Relaxed point defects in Tm2TiO5 (Pnma)

Each is one defect in a periodic cell, named by the atoms that it adds and removes. Nearby atoms may have rearranged, and its site needn't be the most stable one. Unless it was free, the lattice is the bulk crystal's, which may come from another functional.

One interstitial P atom (O60PTi12Tm24, charge -3), relaxed in HSE06:
97
Lattice="10.1788 0 0 0 10.8595 0 0 0 11.119" pbc="T T T"
P 0.359 9.962 0.111
O 2.484 0.969 0.496
O 2.322 4.526 0.509
O 2.482 8.085 0.498
Tm 3.721 2.729 0.608
Tm 3.722 6.323 0.608
Tm 3.763 9.957 0.627
O 5.103 0.918 1.181
O 5.077 4.527 1.184
O 5.104 8.133 1.18
O 7.821 0.915 1.292
Ti 8.458 2.711 1.303
O 7.782 4.525 1.275
Ti 8.458 6.338 1.303
O 7.824 8.135 1.293
Ti 8.486 9.956 1.302
O 0.005 2.723 1.67
O 0.006 6.325 1.668
Tm 1.181 0.825 2.427
Tm 1.181 8.226 2.428
Tm 1.238 4.525 2.5
O 2.565 9.956 2.53
O 2.517 2.713 2.555
O 2.517 6.338 2.555
O 9.919 9.956 2.709
O 7.608 2.725 3.003
O 7.608 6.323 3.003
O 7.443 9.955 2.98
Tm 6.307 0.906 3.076
Tm 6.31 4.525 3.068
Tm 6.308 8.144 3.076
O 5.055 2.719 3.872
O 5.056 6.329 3.871
O 5.048 9.957 3.924
O 2.669 0.893 4.29
Ti 3.324 2.689 4.254
O 2.673 4.526 4.289
O 10.123 4.527 4.339
Ti 3.325 6.361 4.253
O 2.669 8.158 4.289
Ti 3.325 9.957 4.283
O 0.009 1.077 4.473
O 0.01 7.973 4.468
Tm 8.933 9.956 4.697
Tm 8.819 2.729 4.937
Tm 8.819 6.322 4.937
O 7.438 0.9 5.044
O 7.438 8.15 5.044
O 7.353 4.526 5.05
O 2.788 2.705 6.078
O 2.79 6.346 6.076
O 2.771 9.957 6.09
Tm 1.382 4.527 6.168
Tm 1.327 0.919 6.288
Tm 1.332 8.133 6.279
O 0.04 2.831 6.711
O 0.042 6.226 6.712
O 0.025 9.953 6.659
O 7.516 2.722 6.829
O 7.516 6.328 6.828
Ti 6.871 0.88 6.862
Ti 6.817 4.526 6.864
Ti 6.871 8.17 6.862
O 7.439 9.955 6.865
O 5.138 0.937 7.235
O 5.094 4.527 7.248
O 5.138 8.115 7.236
Tm 3.956 9.955 8.031
O 2.642 0.876 8.147
Tm 3.847 2.7 8.076
O 2.567 4.527 8.107
Tm 3.846 6.353 8.077
O 2.636 8.174 8.146
O 7.678 0.911 8.583
Tm 8.972 2.726 8.583
O 7.619 4.526 8.572
Tm 8.972 6.325 8.584
O 7.676 8.139 8.582
Tm 9.071 9.956 8.739
O 0.13 1.05 8.96
O 0.123 8 8.981
O 0 4.527 9.437
O 2.373 2.715 9.84
Ti 1.731 4.527 9.81
O 2.375 6.337 9.842
O 2.665 9.956 9.812
Ti 1.717 0.796 9.853
O 5.144 2.739 9.948
O 5.144 6.31 9.948
Ti 1.717 8.257 9.856
O 5.216 9.957 9.933
Tm 6.491 0.895 10.501
Tm 6.489 4.525 10.497
Tm 6.492 8.155 10.501
O 7.91 2.717 10.614
O 7.908 6.332 10.615
O 7.75 9.955 10.644

One interstitial Ni atom (NiO60Ti12Tm24, charge +2, atomic moments summing to 1.9 μB), loosely relaxed in r2SCAN:
97
Lattice="10.1788 0 0 0 10.8595 0 0 0 11.119" pbc="T T T"
O 2.282 0.901 0.52
O 2.282 4.531 0.521
O 2.299 8.146 0.523
Tm 3.689 2.716 0.648
Tm 3.711 6.308 0.667
Tm 3.712 9.983 0.667
O 5.029 0.915 1.168
O 7.74 0.902 1.223
O 5.029 4.517 1.169
O 7.74 4.531 1.222
O 5.067 8.145 1.162
Ti 8.452 2.717 1.287
O 7.873 8.146 1.299
Ti 8.441 6.247 1.423
Ti 8.441 10.046 1.424
O -0.001 2.716 1.704
O 10.176 6.329 1.773
O 10.176 9.963 1.772
Tm 1.233 0.919 2.524
Tm 1.233 4.514 2.524
O 2.538 2.716 2.563
O 2.534 6.332 2.563
Tm 1.248 8.146 2.553
O 2.534 9.96 2.563
O 7.613 2.717 2.973
O 7.582 6.324 3.047
O 7.582 9.968 3.048
Tm 6.267 0.933 3.079
Tm 6.267 4.5 3.079
Tm 6.274 8.146 3.102
O 5.096 2.716 3.877
O 5.095 6.336 3.858
O 5.095 9.957 3.858
O 2.684 0.91 4.301
Ti 3.36 2.716 4.279
O 2.684 4.523 4.301
Ti 3.363 6.329 4.273
O 2.697 8.146 4.297
Ti 3.363 9.964 4.272
O 10.123 0.905 4.39
O 10.123 4.528 4.39
O 10.132 8.146 4.394
Tm 8.808 2.716 4.923
Tm 8.811 6.332 4.935
Tm 8.811 9.96 4.935
O 7.372 0.927 5.04
O 7.373 4.506 5.04
O 7.386 8.146 5.046
O 2.795 2.716 6.086
O 2.806 6.336 6.082
O 2.806 9.956 6.082
Tm 1.382 0.917 6.194
Tm 1.382 4.516 6.194
Tm 1.399 8.146 6.173
O 0.052 2.716 6.728
O 0.069 6.34 6.715
O 0.069 9.953 6.715
Ti 6.814 0.922 6.848
O 7.513 2.716 6.85
Ti 6.814 4.511 6.848
O 7.501 6.321 6.809
O 7.501 9.971 6.809
Ti 6.84 8.146 6.86
O 5.085 0.919 7.266
O 5.085 4.514 7.266
O 5.118 8.146 7.324
Tm 3.862 2.717 8.049
Tm 3.889 6.32 8.038
Tm 3.889 9.972 8.037
O 2.565 0.902 8.115
O 2.565 4.531 8.115
O 2.589 8.146 8.103
Tm 8.972 6.273 8.507
O 7.71 8.146 8.543
Tm 8.972 10.019 8.507
O 7.644 0.893 8.58
Tm 8.974 2.716 8.62
O 7.644 4.54 8.58
O 0.011 0.9 9.389
O 0.01 4.533 9.39
O 0.054 8.146 9.407
Ti 1.742 0.909 9.817
Ti 1.742 4.524 9.817
Ti 1.843 8.146 9.82
O 2.418 2.716 9.854
O 2.474 6.337 9.858
O 2.474 9.955 9.858
O 5.16 2.715 9.957
O 5.193 6.323 9.958
O 5.192 9.97 9.957
Tm 6.32 8.147 10.426
Tm 6.434 0.95 10.46
Tm 6.433 4.481 10.46
O 7.885 2.716 10.599
O 8.083 6.493 10.617
O 8.084 9.801 10.617
Ni 9.086 8.147 10.868

One interstitial Ni atom (NiO60Ti12Tm24, charge +4, atomic moments summing to 1.8 μB), loosely relaxed in r2SCAN:
97
Lattice="10.1788 0 0 0 10.8595 0 0 0 11.119" pbc="T T T"
O 2.282 0.912 0.516
O 2.259 4.562 0.495
O 1.582 7.922 0.454
Tm 3.671 2.713 0.643
Tm 3.78 6.255 0.69
Tm 3.804 10.088 0.696
O 4.832 8.175 1.116
O 5.057 0.934 1.161
O 4.982 4.489 1.164
O 7.659 4.598 1.168
O 7.804 0.903 1.275
Ti 8.434 2.73 1.286
O 7.532 8.083 1.267
Ti 8.394 9.937 1.327
Ti 8.276 6.32 1.456
O 10.158 2.747 1.695
O 10.089 6.435 1.695
O 10.112 9.928 1.773
Tm 1.157 0.909 2.487
O 2.496 2.716 2.545
Tm 1.22 4.503 2.506
O 2.468 6.374 2.54
O 2.509 9.928 2.51
Tm 1.178 8.198 2.644
O 7.609 2.765 2.972
O 7.574 9.931 3.015
Tm 6.307 0.929 3.076
Tm 6.223 4.488 3.09
O 7.552 6.323 3.119
Tm 6.198 8.167 3.097
O 5.047 6.322 3.775
O 5.07 9.996 3.806
O 5.074 2.697 3.855
Ti 3.334 6.323 4.237
Ti 3.349 9.992 4.243
O 2.634 0.902 4.256
Ti 3.339 2.699 4.257
O 2.676 4.52 4.273
O 2.697 8.163 4.314
O 10.111 0.898 4.395
O 10.115 4.553 4.361
O 10.089 8.14 4.416
Tm 8.819 2.722 4.909
Tm 8.808 6.322 4.944
Tm 8.791 9.972 4.924
O 7.386 0.928 5.038
O 7.336 8.153 5.046
O 7.351 4.499 5.053
O 2.79 2.696 6.069
O 2.837 6.328 6.061
O 2.823 9.984 6.055
Tm 1.359 0.901 6.198
Tm 1.386 4.51 6.183
Tm 1.369 8.161 6.162
O 0.065 2.724 6.714
O 0.087 6.342 6.691
O 0.062 9.93 6.746
O 7.476 6.32 6.792
O 7.499 9.963 6.833
Ti 6.836 0.923 6.851
O 7.54 2.721 6.852
Ti 6.825 4.491 6.865
Ti 6.84 8.161 6.87
O 5.101 0.925 7.253
O 5.104 4.485 7.303
O 5.126 8.16 7.329
Tm 3.866 2.693 8.032
Tm 3.975 6.315 8.009
O 2.622 8.159 7.988
Tm 3.951 9.993 8.017
O 2.566 0.857 8.136
O 2.6 4.552 8.094
Tm 8.998 6.284 8.463
O 7.679 0.906 8.561
Tm 9.02 2.714 8.62
O 7.666 4.555 8.597
O 7.705 8.108 8.566
Tm 8.955 9.977 8.6
O 0.062 4.555 9.338
O 0.017 0.875 9.41
O 0.084 8.046 9.411
Ti 1.898 8.161 9.652
Ti 1.74 0.891 9.821
O 2.369 2.718 9.832
Ti 1.782 4.544 9.782
O 2.644 6.401 9.844
O 5.117 2.688 9.946
O 2.517 9.882 9.939
O 5.193 9.99 9.943
O 5.341 6.307 9.99
Tm 6.37 4.394 10.413
Tm 6.397 8.224 10.419
Tm 6.503 0.907 10.464
O 7.892 2.71 10.591
O 7.918 9.918 10.612
O 8.584 6.563 10.653
Ni 10.175 7.241 11.112

One interstitial Ni atom (NiO60Ti12Tm24), loosely relaxed in r2SCAN:
97
Lattice="10.1788 0 0 0 10.8595 0 0 0 11.119" pbc="T T T"
Ni 0.233 7.235 0.176
O 2.293 0.911 0.513
O 2.29 4.538 0.508
O 2.25 8.104 0.508
Tm 3.709 2.721 0.624
Tm 3.719 6.329 0.622
Tm 3.726 9.971 0.637
O 5.037 0.898 1.166
O 5.038 4.521 1.163
O 7.78 4.517 1.238
Ti 8.409 6.365 1.212
O 4.992 8.151 1.16
O 7.668 8.152 1.245
O 7.781 0.892 1.265
Ti 8.46 2.715 1.285
Ti 8.458 9.932 1.292
O 0.016 2.72 1.704
O 0.017 6.334 1.766
O 0.004 9.985 1.766
Tm 1.224 0.917 2.504
O 2.547 2.722 2.547
Tm 1.234 4.521 2.512
O 2.534 6.347 2.563
Tm 1.243 8.189 2.577
O 2.553 9.966 2.553
Tm 6.329 0.904 3.046
O 7.635 2.715 2.993
Tm 6.343 4.534 3.039
O 7.641 6.345 2.999
O 7.631 9.94 3.001
Tm 6.309 8.134 3.054
O 5.113 2.715 3.849
O 5.11 6.322 3.849
O 5.119 9.968 3.862
O 2.689 0.916 4.283
Ti 3.379 2.72 4.256
O 2.69 4.524 4.286
Ti 3.376 6.33 4.254
O 2.722 8.158 4.306
Ti 3.386 9.974 4.264
O 10.137 0.904 4.397
O 10.135 4.529 4.388
O 10.138 8.154 4.401
Tm 8.811 2.715 4.919
Tm 8.796 6.334 4.915
Tm 8.807 9.956 4.922
O 7.396 0.903 5.03
O 7.395 4.521 5.035
O 7.392 8.146 5.042
O 2.802 2.717 6.068
O 2.796 6.327 6.061
O 2.808 9.977 6.066
Tm 1.388 0.912 6.187
Tm 1.381 4.528 6.19
Tm 1.392 8.144 6.177
O 0.058 2.712 6.722
O 0.054 6.348 6.742
Ti 6.828 0.906 6.842
O 7.511 2.707 6.813
Ti 6.824 4.517 6.845
O 7.494 6.327 6.825
O 0.068 9.942 6.751
O 7.515 9.959 6.82
Ti 6.84 8.145 6.854
O 5.092 0.913 7.238
O 5.088 4.516 7.246
O 5.108 8.155 7.268
Tm 3.888 6.329 8.036
Tm 3.894 9.974 8.037
O 2.568 0.913 8.11
Tm 3.87 2.721 8.054
O 2.563 4.522 8.101
O 2.581 8.159 8.053
O 7.656 0.896 8.555
Tm 8.966 2.707 8.607
O 7.648 4.504 8.551
Tm 8.944 6.308 8.634
O 7.685 8.15 8.554
Tm 8.954 9.965 8.62
O 0.005 0.902 9.415
O 10.176 4.501 9.379
O 10.166 8.075 9.573
Ti 1.74 0.928 9.818
O 2.406 2.73 9.848
Ti 1.73 4.555 9.81
O 2.468 6.341 9.807
Ti 1.806 8.181 9.773
O 2.449 9.973 9.848
O 5.134 2.693 9.938
O 5.122 6.332 9.928
O 5.148 9.968 9.932
Tm 6.479 0.899 10.486
Tm 6.446 4.504 10.473
Tm 6.433 8.151 10.457
O 7.886 2.7 10.591
O 7.746 6.317 10.553
O 7.897 9.954 10.593

One interstitial Ni atom (NiO60Ti12Tm24, charge +1, atomic moments summing to 1 μB), loosely relaxed in r2SCAN:
97
Lattice="10.1788 0 0 0 10.8595 0 0 0 11.119" pbc="T T T"
Ni 1.182 9.958 0.285
O 2.185 0.878 0.518
O 2.288 4.526 0.515
O 2.183 8.175 0.518
Tm 3.718 2.733 0.641
Tm 3.717 6.319 0.641
Tm 3.848 9.955 0.689
O 5.023 0.914 1.172
O 5.022 4.526 1.167
O 5.023 8.137 1.173
O 7.753 0.906 1.264
Ti 8.457 2.719 1.303
O 7.768 4.525 1.268
Ti 8.457 6.332 1.302
O 7.752 8.144 1.264
Ti 8.407 9.954 1.294
O 0.008 2.716 1.735
O 0.008 6.335 1.736
O 10.172 9.956 1.746
Tm 1.226 4.526 2.511
Tm 1.235 0.96 2.591
O 2.554 2.72 2.562
O 2.553 6.332 2.562
Tm 1.234 8.092 2.591
O 2.513 9.956 2.577
O 7.625 2.714 3.003
O 7.624 6.336 3.003
O 7.621 9.955 3.007
Tm 6.318 0.915 3.074
Tm 6.319 4.525 3.062
Tm 6.317 8.136 3.074
O 5.092 9.955 3.816
O 5.115 2.721 3.872
O 5.115 6.33 3.872
O 2.696 0.916 4.312
Ti 3.383 2.726 4.283
O 2.69 4.526 4.299
Ti 3.383 6.326 4.283
O 2.695 8.136 4.312
Ti 3.366 9.956 4.271
O 10.131 0.907 4.407
O 10.138 4.526 4.388
O 10.131 8.143 4.407
Tm 8.808 2.724 4.926
Tm 8.808 6.327 4.926
Tm 8.804 9.955 4.943
O 7.392 0.902 5.039
O 7.394 4.525 5.035
O 7.392 8.149 5.039
O 2.809 2.721 6.088
O 2.809 6.331 6.088
O 2.808 9.955 6.082
Tm 1.383 0.908 6.202
Tm 1.381 4.526 6.2
Tm 1.383 8.145 6.203
O 0.059 2.723 6.721
O 0.059 6.329 6.72
O 0.061 9.956 6.728
O 7.499 2.717 6.816
Ti 6.818 4.525 6.844
O 7.499 6.334 6.816
O 7.507 9.955 6.827
Ti 6.826 0.907 6.851
Ti 6.826 8.144 6.851
O 5.083 4.526 7.244
O 5.093 0.902 7.255
O 5.092 8.15 7.255
O 2.598 0.898 8.102
Tm 3.901 2.726 8.052
O 2.574 4.526 8.122
Tm 3.9 6.326 8.052
O 2.597 8.154 8.102
Tm 3.905 9.955 8.051
O 7.645 0.909 8.561
Tm 8.951 2.729 8.594
O 7.632 4.525 8.558
Tm 8.951 6.323 8.594
O 7.645 8.142 8.561
Tm 8.958 9.955 8.594
O 0.002 0.945 9.308
O 0.002 8.106 9.309
O 0.002 4.526 9.398
Ti 1.724 0.97 9.753
Ti 1.732 4.526 9.815
Ti 1.723 8.082 9.753
O 2.442 2.725 9.856
O 2.441 6.327 9.857
O 2.379 9.956 9.887
O 5.156 2.719 9.955
O 5.156 6.331 9.955
O 5.146 9.956 9.963
Tm 6.483 0.927 10.468
Tm 6.483 4.525 10.485
Tm 6.482 8.124 10.468
O 7.906 2.716 10.602
O 7.905 6.335 10.602
O 7.893 9.955 10.6

One interstitial Ni atom (NiO60Ti12Tm24, charge +3, atomic moments summing to 0.9 μB), loosely relaxed in r2SCAN:
97
Lattice="10.1788 0 0 0 10.8595 0 0 0 11.119" pbc="T T T"
O 2.294 0.91 0.512
O 2.271 4.562 0.493
O 1.603 7.911 0.455
Tm 3.676 2.713 0.637
Tm 3.789 6.255 0.691
Tm 3.812 10.093 0.699
O 4.838 8.175 1.118
O 5.066 0.935 1.167
O 4.994 4.49 1.169
O 7.669 4.601 1.173
O 7.804 0.903 1.283
Ti 8.442 2.724 1.288
O 7.536 8.084 1.272
Ti 8.399 9.937 1.332
Ti 8.285 6.321 1.459
O 10.168 2.743 1.691
O 10.099 6.434 1.695
O 10.12 9.922 1.77
Tm 1.174 0.905 2.49
O 2.507 2.714 2.538
Tm 1.236 4.501 2.509
O 2.477 6.364 2.538
O 2.512 9.936 2.505
Tm 1.2 8.195 2.65
O 7.616 2.769 2.975
O 7.579 9.929 3.016
Tm 6.324 0.929 3.078
Tm 6.236 4.488 3.105
O 7.56 6.324 3.119
Tm 6.212 8.171 3.114
O 5.055 6.325 3.793
O 5.072 9.998 3.809
O 5.081 2.696 3.857
Ti 3.337 6.328 4.246
Ti 3.348 9.987 4.246
O 2.637 0.904 4.254
Ti 3.344 2.698 4.254
O 2.681 4.515 4.269
O 2.694 8.162 4.304
O 10.117 0.895 4.392
O 10.122 4.557 4.361
O 10.096 8.139 4.415
Tm 8.825 2.722 4.921
Tm 8.791 9.965 4.932
O 7.392 0.927 5.041
Tm 8.795 6.326 4.961
O 7.352 8.161 5.048
O 7.367 4.495 5.054
O 2.803 2.696 6.07
O 2.842 6.322 6.063
O 2.829 9.987 6.058
Tm 1.37 0.9 6.191
Tm 1.405 4.518 6.179
Tm 1.399 8.156 6.15
O 0.078 2.729 6.719
O 0.099 6.342 6.696
O 7.501 6.321 6.807
O 0.074 9.925 6.75
O 7.515 9.967 6.841
Ti 6.851 0.924 6.858
O 7.557 2.719 6.858
Ti 6.847 4.496 6.866
Ti 6.858 8.155 6.865
O 5.114 0.926 7.255
O 5.123 4.484 7.302
O 5.139 8.157 7.317
Tm 3.87 2.694 8.034
Tm 3.983 6.312 7.997
O 2.635 8.158 7.992
Tm 3.959 9.993 8.007
O 2.58 0.853 8.137
O 2.616 4.554 8.095
Tm 8.995 6.287 8.461
O 7.689 0.908 8.573
Tm 9.021 2.718 8.621
O 7.683 4.546 8.606
O 7.717 8.118 8.572
Tm 8.959 9.98 8.602
O 0.075 4.56 9.343
O 0.028 0.879 9.42
O 0.095 8.047 9.415
Ti 1.91 8.16 9.652
Ti 1.754 0.898 9.823
O 2.391 2.719 9.828
Ti 1.796 4.544 9.78
O 2.66 6.398 9.841
O 5.13 2.688 9.944
O 2.526 9.879 9.939
O 5.202 9.992 9.943
O 5.357 6.306 9.994
Tm 6.384 4.389 10.413
Tm 6.408 8.226 10.421
Tm 6.52 0.91 10.474
O 7.902 2.712 10.6
O 7.925 9.92 10.618
O 8.588 6.571 10.656
Ni 0.007 7.24 11.114

One interstitial Ni atom (NiO60Ti12Tm24, charge +3, atomic moments summing to 1 μB), relaxed in HSE06:
97
Lattice="10.1788 0 0 0 10.8595 0 0 0 11.119" pbc="T T T"
O 1.583 7.905 0.448
O 2.293 0.907 0.5
O 2.27 4.564 0.477
Tm 3.672 2.712 0.629
Tm 3.793 6.25 0.683
Tm 3.814 10.095 0.696
O 4.832 8.176 1.118
O 5.066 0.934 1.167
O 4.992 4.485 1.166
O 7.667 4.612 1.178
O 7.803 0.907 1.294
Ti 8.434 2.727 1.297
O 7.536 8.085 1.283
Ti 8.393 9.947 1.344
Ti 8.282 6.326 1.461
O 10.147 2.746 1.695
O 10.084 6.457 1.693
O 10.1 9.923 1.771
Tm 1.176 0.905 2.487
O 2.501 2.714 2.538
Tm 1.239 4.503 2.503
O 2.475 6.363 2.543
O 2.507 9.939 2.51
Tm 1.2 8.196 2.646
O 7.606 2.769 2.976
O 7.57 9.936 3.02
Tm 6.323 0.931 3.088
Tm 6.237 4.491 3.111
O 7.561 6.322 3.113
Tm 6.218 8.171 3.125
O 5.042 6.326 3.8
O 5.058 9.996 3.821
O 5.065 2.702 3.861
O 2.64 0.904 4.247
Ti 3.339 2.698 4.248
Ti 3.333 6.328 4.242
Ti 3.344 9.987 4.244
O 2.683 4.515 4.261
O 2.692 8.163 4.3
O 10.121 0.895 4.394
O 10.127 4.554 4.36
O 10.106 8.144 4.418
Tm 8.825 2.723 4.926
Tm 8.793 9.965 4.938
Tm 8.802 6.326 4.961
O 7.392 0.927 5.055
O 7.369 4.497 5.064
O 7.358 8.158 5.06
O 2.826 9.985 6.048
O 2.802 2.696 6.057
O 2.836 6.322 6.051
Tm 1.37 0.899 6.185
Tm 1.402 4.517 6.173
Tm 1.394 8.156 6.15
O 0.074 2.725 6.718
O 0.089 6.337 6.693
O 7.504 6.318 6.812
O 0.067 9.929 6.751
O 7.512 9.968 6.849
Ti 6.856 0.925 6.864
O 7.556 2.718 6.865
Ti 6.852 4.494 6.868
Ti 6.863 8.154 6.869
O 5.129 0.921 7.252
O 5.137 4.487 7.29
O 5.153 8.154 7.308
Tm 3.871 2.692 8.024
Tm 3.978 6.31 7.986
O 2.634 8.158 7.998
Tm 3.959 9.99 8
O 2.588 0.851 8.136
O 2.625 4.548 8.091
Tm 8.995 6.287 8.465
O 7.694 0.908 8.573
Tm 9.02 2.718 8.626
O 7.689 4.544 8.602
O 7.72 8.121 8.569
Tm 8.956 9.98 8.608
O 0.097 4.562 9.339
O 0.048 0.873 9.418
O 0.11 8.027 9.418
Ti 1.913 8.155 9.65
Ti 1.761 0.894 9.815
O 2.391 2.715 9.817
Ti 1.803 4.536 9.767
O 2.662 6.4 9.829
O 5.128 2.69 9.944
O 2.53 9.868 9.934
O 5.204 9.998 9.945
O 5.364 6.304 9.994
Tm 6.382 4.386 10.416
Tm 6.404 8.232 10.429
Tm 6.522 0.911 10.482
O 7.903 2.714 10.612
O 7.924 9.92 10.634
O 8.609 6.576 10.663
Ni 0.007 7.241 11.115

One interstitial Ni atom (NiO60Ti12Tm24, charge +2, atomic moments summing to 1.9 μB), loosely relaxed in HSE06:
97
Lattice="10.1788 0 0 0 10.8595 0 0 0 11.119" pbc="T T T"
O 2.283 0.898 0.505
O 2.283 4.534 0.505
O 2.295 8.146 0.51
Tm 3.687 2.716 0.637
Tm 3.714 6.307 0.659
Tm 3.714 9.985 0.659
O 5.028 0.916 1.169
O 7.734 0.902 1.236
O 5.028 4.516 1.169
O 7.735 4.531 1.235
O 5.076 8.146 1.159
Ti 8.439 2.716 1.297
O 7.887 8.146 1.332
Ti 8.431 6.245 1.432
Ti 8.431 10.047 1.432
O 10.153 2.717 1.702
O 10.156 6.332 1.752
O 10.156 9.96 1.752
Tm 1.23 0.918 2.512
Tm 1.23 4.515 2.512
O 2.524 2.717 2.558
O 2.522 6.334 2.56
Tm 1.242 8.146 2.551
O 2.522 9.958 2.561
O 7.601 2.716 2.978
Tm 6.262 0.93 3.088
Tm 6.262 4.502 3.088
O 7.575 6.318 3.051
Tm 6.276 8.146 3.112
O 7.575 9.974 3.051
O 5.076 2.716 3.875
O 5.073 6.336 3.862
O 5.073 9.956 3.862
O 2.682 0.91 4.288
Ti 3.349 2.716 4.266
O 2.682 4.523 4.288
Ti 3.352 6.329 4.265
O 2.691 8.146 4.29
Ti 3.352 9.964 4.265
O 10.126 0.905 4.386
O 10.126 4.528 4.386
O 10.137 8.146 4.399
Tm 8.808 2.716 4.931
Tm 8.814 6.33 4.943
Tm 8.814 9.963 4.943
O 7.373 0.926 5.054
O 7.373 4.507 5.054
O 7.389 8.146 5.057
O 2.794 2.716 6.069
O 2.804 6.335 6.07
O 2.804 9.957 6.07
Tm 1.38 0.916 6.184
Tm 1.38 4.516 6.184
Tm 1.395 8.146 6.175
O 0.05 2.716 6.725
O 0.064 6.334 6.716
O 0.064 9.958 6.716
O 7.504 6.32 6.82
O 7.504 9.972 6.82
Ti 6.824 0.923 6.857
O 7.514 2.716 6.86
Ti 6.824 4.51 6.857
Ti 6.849 8.146 6.868
O 5.105 0.917 7.261
O 5.105 4.516 7.262
O 5.139 8.146 7.318
Tm 3.863 2.716 8.04
Tm 3.892 6.319 8.028
Tm 3.892 9.973 8.028
O 2.574 0.902 8.111
O 2.574 4.53 8.111
O 2.603 8.146 8.106
Tm 8.974 6.277 8.519
O 7.72 8.146 8.544
Tm 8.974 10.015 8.519
O 7.654 0.895 8.583
Tm 8.978 2.716 8.626
O 7.654 4.538 8.583
O 0.029 0.897 9.391
O 0.029 4.535 9.391
O 0.072 8.146 9.413
Ti 1.749 0.907 9.807
O 2.417 2.716 9.841
Ti 1.749 4.526 9.807
O 2.48 6.339 9.846
Ti 1.847 8.146 9.811
O 2.48 9.952 9.846
O 5.156 2.716 9.957
O 5.195 6.326 9.957
O 5.195 9.966 9.957
Tm 6.326 8.146 10.43
Tm 6.431 0.951 10.469
Tm 6.431 4.481 10.469
O 7.886 2.716 10.61
O 8.085 6.497 10.634
O 8.085 9.795 10.634
Ni 9.109 8.146 10.895

One interstitial Ni atom (NiO60Ti12Tm24, charge +1, atomic moments summing to 1 μB), loosely relaxed in HSE06:
97
Lattice="10.1788 0 0 0 10.8595 0 0 0 11.119" pbc="T T T"
Ni 1.146 9.955 0.275
O 2.193 0.884 0.496
O 2.291 4.526 0.502
O 2.193 8.164 0.497
Tm 3.721 2.734 0.635
Tm 3.722 6.316 0.635
Tm 3.835 9.955 0.672
O 5.021 0.906 1.17
O 5.028 4.527 1.168
O 5.022 8.144 1.17
O 7.744 0.904 1.279
Ti 8.444 2.718 1.315
O 7.767 4.526 1.282
Ti 8.445 6.333 1.315
O 7.745 8.148 1.279
Ti 8.392 9.956 1.312
O 10.164 2.715 1.732
O 10.164 6.335 1.732
O 10.135 9.957 1.772
Tm 1.22 4.525 2.503
Tm 1.229 0.953 2.575
O 2.538 2.719 2.558
O 2.538 6.331 2.558
Tm 1.23 8.098 2.575
O 2.506 9.956 2.573
O 7.611 2.714 3.009
O 7.611 6.337 3.009
O 7.596 9.956 3.01
Tm 6.306 0.915 3.085
Tm 6.315 4.525 3.073
Tm 6.307 8.136 3.085
O 5.069 9.957 3.834
O 5.088 2.721 3.873
O 5.088 6.328 3.873
O 2.69 0.916 4.299
Ti 3.367 2.727 4.271
O 2.685 4.526 4.287
Ti 3.367 6.324 4.271
O 2.691 8.136 4.299
Ti 3.353 9.956 4.262
O 10.136 0.91 4.405
O 10.138 4.527 4.389
O 10.137 8.141 4.405
Tm 8.809 2.724 4.935
Tm 8.809 6.328 4.935
Tm 8.806 9.956 4.942
O 7.392 0.902 5.052
O 7.394 4.527 5.052
O 7.391 8.149 5.052
O 2.809 2.721 6.074
O 2.808 6.329 6.074
O 2.802 9.956 6.069
Tm 1.38 0.91 6.193
Tm 1.38 4.525 6.19
Tm 1.38 8.142 6.193
O 0.056 2.723 6.724
O 0.057 6.326 6.724
O 0.057 9.957 6.722
O 7.504 2.717 6.832
O 7.505 6.335 6.833
O 7.514 9.956 6.836
Ti 6.838 0.907 6.861
Ti 6.834 4.526 6.858
Ti 6.838 8.144 6.861
O 5.109 4.527 7.245
O 5.116 0.9 7.254
O 5.116 8.15 7.254
Tm 3.908 2.729 8.041
Tm 3.908 6.322 8.041
Tm 3.904 9.955 8.04
O 2.611 0.905 8.094
O 2.585 4.526 8.117
O 2.611 8.145 8.094
O 7.661 0.905 8.566
Tm 8.959 2.726 8.607
O 7.652 4.527 8.565
Tm 8.96 6.327 8.607
O 7.661 8.146 8.566
Tm 8.965 9.956 8.597
O 0.036 0.939 9.315
O 0.036 8.115 9.315
O 0.028 4.528 9.406
Ti 1.748 0.972 9.74
Ti 1.748 8.079 9.74
O 2.45 2.725 9.842
Ti 1.747 4.526 9.806
O 2.45 6.325 9.842
O 2.377 9.955 9.853
O 5.156 2.718 9.955
O 5.157 6.332 9.955
O 5.143 9.957 9.959
Tm 6.482 0.926 10.478
Tm 6.485 4.526 10.494
Tm 6.482 8.126 10.478
O 7.906 2.714 10.618
O 7.906 6.338 10.618
O 7.901 9.957 10.617
